Relaxed structures from a DFT study of these cases:
- Si vacancy in LuSi (Cmcm)
- interstitial Lu in LuSi (Cmcm)
- interstitial Si in LuSi (Cmcm)
- Lu vacancy in LuSi (Cmcm)
- Lu on Si's site in LuSi (Cmcm)
- off-center Si on Lu's site in LuSi (Cmcm)

They can include metastable forms and reference structures, such as a clean host or a free molecule. Learned potentials proposed many of the starting structures, and made any amorphous part.

A periodic cell (97 Lu and 96 Si atoms), relaxed in r2SCAN:
193
Lattice="16.5366 0 0 -8.2683 10.233 -11.2489 -8.2683 10.233 11.2489" pbc="T T T"
Si -6.205 9.431 -10.314
Si -2.063 9.431 -10.314
Si 2.063 9.411 -10.266
Si 6.206 9.411 -10.266
Lu -4.134 8.794 -8.444
Lu -0.018 8.782 -8.42
Lu 4.134 8.752 -8.369
Lu 8.286 8.782 -8.42
Si -6.194 11.031 -8.43
Si -2.074 11.031 -8.43
Si 1.993 10.992 -8.341
Si 6.276 10.992 -8.341
Lu -2.065 6.545 -6.57
Lu 2.067 6.54 -6.569
Lu 6.201 6.54 -6.569
Lu 10.333 6.545 -6.57
Si -6.192 9.424 -6.553
Si -2.076 9.424 -6.553
Lu -4.134 11.662 -6.553
Si 2.044 9.392 -6.51
Si 6.224 9.392 -6.51
Lu 4.134 11.647 -6.532
Lu -8.236 11.666 -6.526
Lu -0.032 11.666 -6.526
Si -4.134 5.946 -4.715
Si 0.011 5.929 -4.71
Si 4.134 5.913 -4.699
Si 8.257 5.929 -4.71
Lu -4.134 8.792 -4.675
Lu -0.014 8.792 -4.665
Lu 4.134 8.795 -4.67
Lu 8.282 8.792 -4.665
Si -6.189 11.032 -4.673
Si -2.079 11.032 -4.673
Si 2.053 11.032 -4.672
Si 6.215 11.032 -4.672
Lu -10.332 13.908 -4.678
Lu -6.197 13.909 -4.672
Lu -2.071 13.909 -4.672
Lu 2.064 13.908 -4.678
Si -12.402 16.137 -4.685
Si -8.268 16.146 -4.682
Si -4.134 16.141 -4.682
Si 0 16.146 -4.682
Si 0.055 4.332 -2.857
Si 8.214 4.332 -2.857
Si 12.402 4.329 -2.877
Si 4.134 4.315 -2.816
Lu -2.053 6.564 -2.826
Lu 2.084 6.564 -2.828
Lu 6.184 6.564 -2.828
Lu 10.321 6.564 -2.826
Si -6.195 9.429 -2.803
Si -2.074 9.429 -2.803
Si 2.065 9.439 -2.802
Si 6.204 9.439 -2.802
Lu -8.262 11.674 -2.805
Lu -4.134 11.674 -2.803
Lu -0.006 11.674 -2.805
Lu 4.134 11.674 -2.811
Si -8.267 14.549 -2.807
Si -0.001 14.549 -2.807
Si 4.134 14.547 -2.807
Si -4.134 14.554 -2.801
Lu -10.334 16.789 -2.811
Lu -6.202 16.785 -2.814
Lu -2.067 16.785 -2.814
Lu 2.066 16.789 -2.811
Lu 12.402 2.471 -0.937
Lu 2.069 3.69 -0.937
Lu 6.199 3.69 -0.937
Lu -1.822 3.831 -0.937
Lu 10.091 3.831 -0.937
Si -4.134 5.856 -0.937
Si 4.134 5.926 -0.937
Si 0.051 5.97 -0.937
Si 8.217 5.97 -0.937
Lu -4.134 8.779 -0.937
Lu 0.001 8.81 -0.937
Lu 4.134 8.801 -0.937
Lu 8.267 8.81 -0.937
Si -6.195 11.041 -0.937
Si -2.073 11.041 -0.937
Si 2.068 11.044 -0.937
Si 6.201 11.044 -0.937
Lu -10.335 13.922 -0.937
Lu -6.201 13.919 -0.937
Lu -2.068 13.919 -0.937
Lu 2.066 13.922 -0.937
Si -12.402 16.167 -0.937
Si -8.265 16.166 -0.937
Si -4.134 16.187 -0.937
Si -0.003 16.166 -0.937
Lu -12.402 19.037 -0.937
Lu -8.245 19.049 -0.937
Lu -0.023 19.049 -0.937
Lu -4.134 19.104 -0.937
Lu 4.134 1.438 0.935
Si 4.134 4.315 0.941
Si -6.195 9.429 0.928
Si -2.074 9.429 0.928
Si 2.065 9.439 0.927
Si 6.204 9.439 0.927
Lu -8.262 11.674 0.93
Lu -4.134 11.674 0.929
Lu -0.006 11.674 0.93
Lu 4.134 11.674 0.936
Si -8.267 14.549 0.932
Si -0.001 14.549 0.932
Si 4.134 14.547 0.932
Si -4.134 14.554 0.926
Lu -10.334 16.789 0.936
Lu -6.202 16.785 0.939
Lu -2.067 16.785 0.939
Lu 2.066 16.789 0.936
Lu 0.001 1.445 0.958
Lu 8.267 1.445 0.958
Si 0.055 4.332 0.982
Si 8.214 4.332 0.982
Si 12.402 4.329 1.002
Lu -2.053 6.564 0.951
Lu 2.084 6.564 0.953
Lu 6.184 6.564 0.953
Lu 10.321 6.564 0.951
Lu 12.402 1.302 1.355
Lu -2.046 3.671 2.835
Lu 2.084 3.674 2.831
Lu 6.184 3.674 2.831
Lu 10.314 3.671 2.835
Si -4.134 5.946 2.84
Si 0.011 5.929 2.835
Si 4.134 5.913 2.824
Si 8.257 5.929 2.835
Lu -4.134 8.792 2.8
Lu -0.014 8.792 2.79
Lu 4.134 8.795 2.795
Lu 8.282 8.792 2.79
Si -6.189 11.032 2.798
Si -2.079 11.032 2.798
Si 2.053 11.032 2.797
Si 6.215 11.032 2.797
Lu -10.332 13.908 2.803
Lu -6.197 13.909 2.797
Lu -2.071 13.909 2.797
Lu 2.064 13.908 2.803
Si -12.402 16.137 2.81
Si -8.268 16.146 2.807
Si -4.134 16.141 2.807
Si 0 16.146 2.807
Si 2.044 9.392 4.635
Si 6.224 9.392 4.635
Si 0.01 4.308 4.7
Si 4.134 4.302 4.702
Si 8.258 4.308 4.7
Si 12.402 4.305 4.699
Lu -2.065 6.545 4.695
Lu 2.067 6.54 4.694
Lu 6.201 6.54 4.694
Lu 10.333 6.545 4.695
Si -6.192 9.424 4.679
Si -2.076 9.424 4.679
Lu 4.134 11.647 4.658
Lu -8.236 11.666 4.651
Lu -4.134 11.662 4.679
Lu -0.032 11.666 4.651
Si -8.258 14.541 4.674
Si -4.134 14.535 4.672
Si -0.01 14.541 4.674
Si 4.134 14.538 4.675
Lu -0.018 8.782 6.545
Lu 4.134 8.752 6.494
Lu 8.286 8.782 6.545
Si 1.993 10.992 6.467
Si 6.276 10.992 6.467
Lu -10.314 13.904 6.539
Lu -6.184 13.907 6.543
Lu -2.084 13.907 6.543
Lu 2.046 13.904 6.539
Lu -4.134 8.794 6.569
Si -6.194 11.031 6.555
Si -2.074 11.031 6.555
Lu 4.134 11.535 8.019
Si -6.205 9.431 8.439
Si -2.063 9.431 8.439
Si 2.063 9.411 8.392
Si 6.206 9.411 8.392
Lu -8.267 11.678 8.416
Lu -4.134 11.671 8.439
Lu -0.001 11.678 8.416
Si -6.207 11.048 10.311
Si -2.061 11.048 10.311
Si 2.058 11.02 10.311
Si 6.211 11.02 10.311

A periodic cell (96 Lu and 97 Si atoms), relaxed in r2SCAN:
193
Lattice="16.5366 0 0 -8.2683 10.233 -11.2489 -8.2683 10.233 11.2489" pbc="T T T"
Si -6.196 9.429 -10.309
Si -2.073 9.429 -10.309
Si 2.051 9.426 -10.315
Si 6.217 9.426 -10.315
Lu -4.134 8.799 -8.443
Lu -0.009 8.794 -8.432
Lu 4.134 8.785 -8.42
Lu 8.277 8.794 -8.432
Si -6.193 11.037 -8.431
Si -2.076 11.037 -8.431
Si 2.033 11.024 -8.411
Si 6.236 11.024 -8.411
Lu -2.067 6.557 -6.576
Lu 2.07 6.555 -6.576
Lu 6.199 6.555 -6.576
Lu 10.335 6.557 -6.576
Si -6.198 9.431 -6.559
Si -2.071 9.431 -6.559
Si 2.059 9.423 -6.552
Si 6.209 9.423 -6.552
Lu -8.255 11.673 -6.551
Lu -4.134 11.669 -6.552
Lu -0.013 11.673 -6.551
Lu 4.134 11.671 -6.551
Si 0.012 5.936 -4.712
Si 4.134 5.921 -4.704
Si 8.256 5.936 -4.712
Si -4.134 5.963 -4.721
Lu -4.134 8.8 -4.683
Lu -0.003 8.798 -4.685
Lu 4.134 8.801 -4.69
Lu 8.271 8.798 -4.685
Si -6.199 11.034 -4.679
Si -2.069 11.034 -4.679
Si 2.063 11.039 -4.683
Si 6.205 11.039 -4.683
Lu -10.333 13.913 -4.685
Lu -6.202 13.911 -4.677
Lu -2.066 13.911 -4.677
Lu 2.064 13.913 -4.685
Si -12.402 16.154 -4.674
Si -8.268 16.151 -4.677
Si -4.134 16.151 -4.674
Si -0.001 16.151 -4.677
Si 0.064 4.335 -2.866
Si 8.204 4.335 -2.866
Si 4.134 4.317 -2.819
Si 12.402 4.291 -2.834
Lu -2.06 6.537 -2.818
Lu 10.329 6.537 -2.818
Lu 2.086 6.565 -2.828
Lu 6.183 6.565 -2.828
Si -6.201 9.42 -2.809
Si -2.067 9.42 -2.809
Si 2.068 9.435 -2.811
Si 6.201 9.435 -2.811
Lu -8.267 11.668 -2.81
Lu -4.134 11.665 -2.807
Lu -0.002 11.668 -2.81
Lu 4.134 11.67 -2.813
Si -8.269 14.542 -2.809
Si -4.134 14.543 -2.807
Si 0 14.542 -2.809
Si 4.134 14.544 -2.81
Lu -10.336 16.784 -2.807
Lu -6.203 16.784 -2.807
Lu -2.066 16.784 -2.807
Lu 2.067 16.784 -2.807
Si 12.402 2.871 -0.937
Lu -1.774 3.735 -0.937
Lu 2.074 3.689 -0.937
Lu 6.195 3.689 -0.937
Lu 10.042 3.735 -0.937
Si -4.134 5.871 -0.937
Si 4.134 5.927 -0.937
Si 0.05 5.953 -0.937
Si 8.218 5.953 -0.937
Lu -4.134 8.778 -0.937
Lu 0.004 8.801 -0.937
Lu 4.134 8.801 -0.937
Lu 8.265 8.801 -0.937
Si -6.199 11.028 -0.937
Si -2.07 11.028 -0.937
Si 2.068 11.039 -0.937
Si 6.2 11.039 -0.937
Lu -10.337 13.911 -0.937
Lu -6.201 13.906 -0.937
Lu -2.067 13.906 -0.937
Lu 2.069 13.911 -0.937
Si -12.402 16.143 -0.937
Si -8.269 16.142 -0.937
Si 0 16.142 -0.937
Si -4.134 16.152 -0.937
Lu -12.402 19.023 -0.937
Lu -8.287 19.008 -0.937
Lu -4.134 19.031 -0.937
Lu 0.019 19.008 -0.937
Lu 0.019 1.431 0.941
Lu 4.134 1.438 0.938
Lu 8.25 1.431 0.941
Si 4.134 4.317 0.944
Lu -2.06 6.537 0.943
Lu 10.329 6.537 0.943
Si -6.201 9.42 0.935
Si -2.067 9.42 0.935
Si 2.068 9.435 0.937
Si 6.201 9.435 0.937
Lu -8.267 11.668 0.935
Lu -4.134 11.665 0.932
Lu -0.002 11.668 0.935
Lu 4.134 11.67 0.938
Si -8.269 14.542 0.934
Si -4.134 14.543 0.932
Si 0 14.542 0.934
Si 4.134 14.544 0.935
Lu -10.336 16.784 0.932
Lu -6.203 16.784 0.932
Lu -2.066 16.784 0.932
Lu 2.067 16.784 0.932
Si 0.064 4.335 0.991
Si 8.204 4.335 0.991
Si 12.402 4.291 0.959
Lu 2.086 6.565 0.954
Lu 6.183 6.565 0.954
Lu 12.402 1.318 1.081
Lu -2.056 3.679 2.819
Lu 2.089 3.679 2.837
Lu 6.179 3.679 2.837
Lu 10.324 3.679 2.819
Si 0.012 5.936 2.837
Si 4.134 5.921 2.829
Si 8.256 5.936 2.837
Si -4.134 5.963 2.846
Lu -4.134 8.8 2.808
Lu -0.003 8.798 2.811
Lu 4.134 8.801 2.815
Lu 8.271 8.798 2.811
Si -6.199 11.034 2.804
Si -2.069 11.034 2.804
Si 2.063 11.039 2.808
Si 6.205 11.039 2.808
Lu -10.333 13.913 2.811
Lu -6.202 13.911 2.803
Lu -2.066 13.911 2.803
Lu 2.064 13.913 2.811
Si -12.402 16.154 2.799
Si -8.268 16.151 2.803
Si -4.134 16.151 2.799
Si -0.001 16.151 2.803
Si 0.004 4.317 4.695
Si 4.134 4.315 4.708
Si 8.264 4.317 4.695
Si 12.402 4.321 4.693
Lu -2.067 6.557 4.701
Lu 2.07 6.555 4.701
Lu 6.199 6.555 4.701
Lu 10.335 6.557 4.701
Si -6.198 9.431 4.685
Si -2.071 9.431 4.685
Si 2.059 9.423 4.677
Si 6.209 9.423 4.677
Lu -8.255 11.673 4.676
Lu -4.134 11.669 4.677
Lu -0.013 11.673 4.676
Lu 4.134 11.671 4.676
Si -4.134 14.548 4.666
Si -8.264 14.55 4.679
Si -0.004 14.55 4.679
Si 4.134 14.554 4.681
Lu 4.134 8.785 6.545
Si 2.033 11.024 6.536
Si 6.236 11.024 6.536
Lu -6.179 13.912 6.537
Lu -2.089 13.912 6.537
Lu -4.134 8.799 6.569
Lu -0.009 8.794 6.557
Lu 8.277 8.794 6.557
Si -6.193 11.037 6.556
Si -2.076 11.037 6.556
Lu -10.324 13.912 6.555
Lu 2.056 13.912 6.555
Lu 4.134 11.551 8.294
Si -6.196 9.429 8.434
Si -2.073 9.429 8.434
Si 2.051 9.426 8.44
Si 6.217 9.426 8.44
Lu -8.25 11.664 8.434
Lu -4.134 11.671 8.436
Lu -0.019 11.664 8.434
Si -6.198 11.035 10.311
Si -2.07 11.035 10.311
Si 2.049 11.061 10.311
Si 6.219 11.061 10.311

A periodic cell (95 Lu and 96 Si atoms), relaxed in r2SCAN:
191
Lattice="16.5366 0 0 -8.2683 10.233 -11.2489 -8.2683 10.233 11.2489" pbc="T T T"
Si -6.201 9.427 -10.308
Si -2.067 9.427 -10.308
Si 2.057 9.434 -10.319
Si 6.211 9.434 -10.319
Lu -4.134 8.794 -8.426
Lu -0.003 8.795 -8.433
Lu 4.134 8.793 -8.435
Lu 8.271 8.795 -8.433
Si -6.204 11.037 -8.438
Si -2.064 11.037 -8.438
Si 2.066 11.037 -8.441
Si 6.203 11.037 -8.441
Lu -2.068 6.549 -6.556
Lu 10.336 6.549 -6.556
Lu 2.065 6.553 -6.561
Lu 6.204 6.553 -6.561
Si -6.202 9.432 -6.561
Si -2.066 9.432 -6.561
Si 2.067 9.426 -6.562
Si 6.201 9.426 -6.562
Lu -8.27 11.67 -6.563
Lu -4.134 11.674 -6.564
Lu 0.002 11.67 -6.563
Lu 4.134 11.667 -6.562
Si -4.134 5.93 -4.685
Si -0.002 5.914 -4.683
Si 4.134 5.919 -4.688
Si 8.271 5.914 -4.683
Lu -4.134 8.805 -4.69
Lu -0.002 8.795 -4.685
Lu 4.134 8.795 -4.689
Lu 8.27 8.795 -4.685
Si -6.202 11.042 -4.687
Si -2.066 11.042 -4.687
Si 2.067 11.034 -4.688
Si 6.201 11.034 -4.688
Lu -10.336 13.91 -4.687
Lu -6.201 13.918 -4.687
Lu -2.067 13.918 -4.687
Lu 2.068 13.91 -4.687
Si -12.402 16.146 -4.687
Si -8.271 16.151 -4.687
Si -4.134 16.167 -4.689
Si 0.003 16.151 -4.687
Si -0.005 4.303 -2.812
Si 4.134 4.313 -2.812
Si 8.274 4.303 -2.812
Si 12.402 4.365 -2.812
Lu -2.067 6.561 -2.812
Lu 2.067 6.551 -2.812
Lu 6.201 6.551 -2.812
Lu 10.335 6.561 -2.812
Si -6.2 9.435 -2.812
Si -2.069 9.435 -2.812
Si 2.067 9.427 -2.812
Si 6.201 9.427 -2.812
Lu -8.269 11.67 -2.812
Lu -4.134 11.677 -2.812
Lu 0.001 11.67 -2.812
Lu 4.134 11.667 -2.812
Si -8.269 14.545 -2.812
Si 0.001 14.545 -2.812
Si 4.134 14.539 -2.812
Si -4.134 14.557 -2.812
Lu -10.34 16.783 -2.812
Lu -6.202 16.799 -2.812
Lu -2.066 16.799 -2.812
Lu 2.072 16.783 -2.812
Lu -2.081 3.661 -0.953
Lu 10.349 3.661 -0.953
Lu -4.134 19.075 -0.958
Lu 2.07 3.678 -0.937
Lu 6.198 3.678 -0.937
Si -4.134 5.93 -0.94
Si -0.002 5.914 -0.942
Si 4.134 5.919 -0.937
Si 8.271 5.914 -0.942
Lu -4.134 8.805 -0.934
Lu -0.002 8.795 -0.94
Lu 4.134 8.795 -0.935
Lu 8.27 8.795 -0.94
Si -6.202 11.042 -0.937
Si -2.066 11.042 -0.937
Si 2.067 11.034 -0.937
Si 6.201 11.034 -0.937
Lu -10.336 13.91 -0.937
Lu -6.201 13.918 -0.937
Lu -2.067 13.918 -0.937
Lu 2.068 13.91 -0.937
Si -12.402 16.146 -0.937
Si -8.271 16.151 -0.938
Si -4.134 16.167 -0.936
Si 0.003 16.151 -0.938
Lu -12.402 19.026 -0.941
Lu -8.276 19.024 -0.942
Lu 0.008 19.024 -0.942
Lu -0.007 1.433 0.924
Lu 4.134 1.435 0.941
Lu 8.275 1.433 0.924
Lu 12.402 1.432 0.948
Si -0.008 4.309 0.93
Si 4.134 4.312 0.94
Si 8.277 4.309 0.93
Si 12.402 4.3 0.916
Lu -2.068 6.549 0.932
Lu 10.336 6.549 0.932
Lu 2.065 6.553 0.936
Lu 6.204 6.553 0.936
Si -6.202 9.432 0.937
Si -2.066 9.432 0.937
Si 2.067 9.426 0.938
Si 6.201 9.426 0.938
Lu -8.27 11.67 0.939
Lu -4.134 11.674 0.939
Lu 0.002 11.67 0.939
Lu 4.134 11.667 0.938
Si -8.27 14.544 0.938
Si 0.002 14.544 0.938
Si 4.134 14.547 0.939
Si -4.134 14.551 0.938
Lu -10.338 16.783 0.941
Lu -6.203 16.793 0.934
Lu -2.065 16.793 0.934
Lu 2.07 16.783 0.941
Lu -2.07 3.679 2.81
Lu 2.064 3.682 2.811
Lu 6.204 3.682 2.811
Lu 10.338 3.679 2.81
Si -4.134 5.929 2.81
Si -0.003 5.918 2.81
Si 4.134 5.923 2.813
Si 8.271 5.918 2.81
Lu -4.134 8.794 2.802
Lu -0.003 8.795 2.809
Lu 4.134 8.793 2.811
Lu 8.271 8.795 2.809
Si -6.204 11.037 2.814
Si -2.064 11.037 2.814
Si 2.066 11.037 2.817
Si 6.203 11.037 2.817
Lu -10.338 13.912 2.815
Lu -6.204 13.915 2.814
Lu -2.064 13.915 2.814
Lu 2.07 13.912 2.815
Si -12.402 16.162 2.815
Si -8.271 16.151 2.814
Si -4.134 16.156 2.811
Si 0.003 16.151 2.814
Si -0.002 4.311 4.687
Si 4.134 4.318 4.686
Si 8.27 4.311 4.687
Si 12.402 4.314 4.685
Lu -2.07 6.55 4.684
Lu 2.065 6.561 4.69
Lu 6.203 6.561 4.69
Lu 10.338 6.55 4.684
Si -6.201 9.427 4.684
Si -2.067 9.427 4.684
Si 2.057 9.434 4.694
Si 6.211 9.434 4.694
Lu -8.275 11.666 4.7
Lu -4.134 11.668 4.683
Lu 0.007 11.666 4.7
Lu 4.134 11.665 4.677
Si -8.277 14.542 4.695
Si -4.134 14.545 4.684
Si 0.008 14.542 4.695
Si 4.134 14.533 4.708
Lu -4.134 8.793 6.565
Lu -0.008 8.791 6.566
Lu 4.134 8.843 6.582
Lu 8.276 8.791 6.566
Si -6.196 11.036 6.557
Si -2.072 11.036 6.557
Si 2.105 11.011 6.591
Si 6.163 11.011 6.591
Lu -10.349 13.894 6.578
Lu -6.198 13.911 6.562
Lu -2.07 13.911 6.562
Lu 2.081 13.894 6.578
Si -6.191 9.428 8.437
Si -2.077 9.428 8.437
Si 2.055 9.435 8.437
Si 6.213 9.435 8.437
Lu -8.24 11.66 8.437
Lu -4.134 11.67 8.437
Lu -0.028 11.66 8.437
Si -6.196 11.036 10.316
Si -2.072 11.036 10.316
Si 2.105 11.011 10.282
Si 6.163 11.011 10.282

A periodic cell (96 Lu and 95 Si atoms), relaxed in r2SCAN:
191
Lattice="16.5366 0 0 -8.2683 10.233 -11.2489 -8.2683 10.233 11.2489" pbc="T T T"
Si -6.205 9.434 -10.318
Si -2.064 9.434 -10.318
Si 2.066 9.424 -10.31
Si 6.202 9.424 -10.31
Lu -4.134 8.802 -8.462
Lu 0 8.796 -8.437
Lu 4.134 8.8 -8.437
Lu 8.269 8.796 -8.437
Si -6.202 11.039 -8.442
Si -2.066 11.039 -8.442
Si 2.067 11.036 -8.437
Si 6.201 11.036 -8.437
Lu -2.093 6.554 -6.567
Lu 2.063 6.552 -6.555
Lu 6.205 6.552 -6.555
Lu 10.361 6.554 -6.567
Si -6.2 9.431 -6.569
Si -2.068 9.431 -6.569
Si 2.066 9.43 -6.561
Si 6.202 9.43 -6.561
Lu -8.268 11.67 -6.562
Lu -4.134 11.667 -6.566
Lu -0.001 11.67 -6.562
Lu 4.134 11.672 -6.557
Si -4.134 5.88 -4.699
Si -0.014 5.923 -4.687
Si 4.134 5.922 -4.684
Si 8.282 5.923 -4.687
Lu -4.134 8.78 -4.689
Lu -0.006 8.793 -4.69
Lu 4.134 8.796 -4.686
Lu 8.274 8.793 -4.69
Si -6.199 11.034 -4.689
Si -2.07 11.034 -4.689
Si 2.065 11.035 -4.686
Si 6.203 11.035 -4.686
Lu -10.332 13.911 -4.682
Lu -6.199 13.91 -4.689
Lu -2.07 13.91 -4.689
Lu 2.064 13.911 -4.682
Si -12.402 16.15 -4.677
Si -4.134 16.149 -4.691
Si -8.263 16.151 -4.685
Si -0.005 16.151 -4.685
Si -0.057 4.316 -2.812
Si 4.134 4.314 -2.812
Si 8.326 4.316 -2.812
Lu -2.106 6.542 -2.812
Lu 10.374 6.542 -2.812
Lu 2.06 6.554 -2.812
Lu 6.209 6.554 -2.812
Si -6.2 9.424 -2.812
Si -2.069 9.424 -2.812
Si 2.064 9.424 -2.812
Si 6.205 9.424 -2.812
Lu -8.265 11.667 -2.812
Lu -4.134 11.666 -2.812
Lu -0.003 11.667 -2.812
Lu 4.134 11.669 -2.812
Si -8.263 14.543 -2.812
Si -4.134 14.542 -2.812
Si -0.005 14.543 -2.812
Si 4.134 14.552 -2.812
Lu -10.331 16.787 -2.812
Lu -6.196 16.782 -2.812
Lu -2.072 16.782 -2.812
Lu 2.063 16.787 -2.812
Lu -2.111 3.68 -0.916
Lu 2.055 3.686 -0.945
Lu 6.213 3.686 -0.945
Lu 10.379 3.68 -0.916
Si -4.134 5.88 -0.926
Si -0.014 5.923 -0.938
Si 4.134 5.922 -0.94
Si 8.282 5.923 -0.938
Lu -4.134 8.78 -0.935
Lu -0.006 8.793 -0.935
Lu 4.134 8.796 -0.938
Lu 8.274 8.793 -0.935
Si -6.199 11.034 -0.935
Si -2.07 11.034 -0.935
Si 2.065 11.035 -0.939
Si 6.203 11.035 -0.939
Lu -10.332 13.911 -0.942
Lu -6.199 13.91 -0.935
Lu -2.07 13.91 -0.935
Lu 2.064 13.911 -0.942
Si -12.402 16.15 -0.947
Si -4.134 16.149 -0.933
Si -8.263 16.151 -0.939
Si -0.005 16.151 -0.939
Lu -12.402 19.035 -0.945
Lu -8.266 19.028 -0.939
Lu -4.134 19.023 -0.934
Lu -0.002 19.028 -0.939
Lu -0.006 1.44 0.93
Lu 4.134 1.441 0.928
Lu 8.275 1.44 0.93
Lu 12.402 1.443 0.927
Si -0.013 4.31 0.932
Si 4.134 4.313 0.93
Si 8.281 4.31 0.932
Lu -2.093 6.554 0.942
Lu 2.063 6.552 0.931
Lu 6.205 6.552 0.931
Lu 10.361 6.554 0.942
Si -6.2 9.431 0.944
Si -2.068 9.431 0.944
Si 2.066 9.43 0.937
Si 6.202 9.43 0.937
Lu -8.268 11.67 0.937
Lu -4.134 11.667 0.941
Lu -0.001 11.67 0.937
Lu 4.134 11.672 0.933
Si -8.268 14.547 0.937
Si -4.134 14.544 0.945
Si -0.001 14.547 0.937
Si 4.134 14.549 0.923
Lu -10.331 16.789 0.924
Lu -6.201 16.783 0.942
Lu -2.067 16.783 0.942
Lu 2.063 16.789 0.924
Si 12.402 4.324 0.964
Lu -2.069 3.68 2.815
Lu 2.064 3.681 2.805
Lu 6.205 3.681 2.805
Lu 10.337 3.68 2.815
Si -0.006 5.922 2.811
Si 4.134 5.92 2.806
Si 8.274 5.922 2.811
Lu -4.134 8.802 2.838
Lu 0 8.796 2.813
Lu 4.134 8.8 2.813
Lu 8.269 8.796 2.813
Si -6.202 11.039 2.818
Si -2.066 11.039 2.818
Si 2.067 11.036 2.812
Si 6.201 11.036 2.812
Lu -10.337 13.913 2.809
Lu -6.205 13.914 2.819
Lu -2.064 13.914 2.819
Lu 2.069 13.913 2.809
Si -12.402 16.162 2.769
Si -8.274 16.154 2.814
Si -4.134 16.153 2.818
Si 0.006 16.154 2.814
Si -4.134 5.929 2.856
Si 0.001 4.314 4.687
Si 4.134 4.311 4.68
Si 8.268 4.314 4.687
Si 12.402 4.316 4.702
Lu 2.067 6.55 4.682
Lu 6.201 6.55 4.682
Lu -2.063 6.556 4.7
Lu 10.331 6.556 4.7
Si -6.205 9.434 4.694
Si -2.064 9.434 4.694
Si 2.066 9.424 4.685
Si 6.202 9.424 4.685
Lu -8.275 11.673 4.694
Lu -4.134 11.674 4.696
Lu 0.006 11.673 4.694
Lu 4.134 11.676 4.697
Si -8.281 14.543 4.692
Si -4.134 14.546 4.695
Si 0.013 14.543 4.692
Si 4.134 14.557 4.66
Lu -10.379 13.913 6.541
Lu 2.111 13.913 6.541
Lu -4.134 8.802 6.569
Lu 0.002 8.795 6.563
Lu 4.134 8.791 6.558
Lu 8.266 8.795 6.563
Si -6.206 11.042 6.567
Si -2.062 11.042 6.567
Si 2.07 11.029 6.559
Si 6.198 11.029 6.559
Lu -6.213 13.919 6.569
Lu -2.055 13.919 6.569
Si -6.205 9.432 8.437
Si -2.063 9.432 8.437
Si 2.071 9.422 8.437
Si 6.197 9.422 8.437
Lu 4.134 11.632 8.437
Lu -8.282 11.677 8.437
Lu -4.134 11.674 8.437
Lu 0.014 11.677 8.437
Si -6.206 11.042 10.307
Si -2.062 11.042 10.307
Si 2.07 11.029 10.314
Si 6.198 11.029 10.314
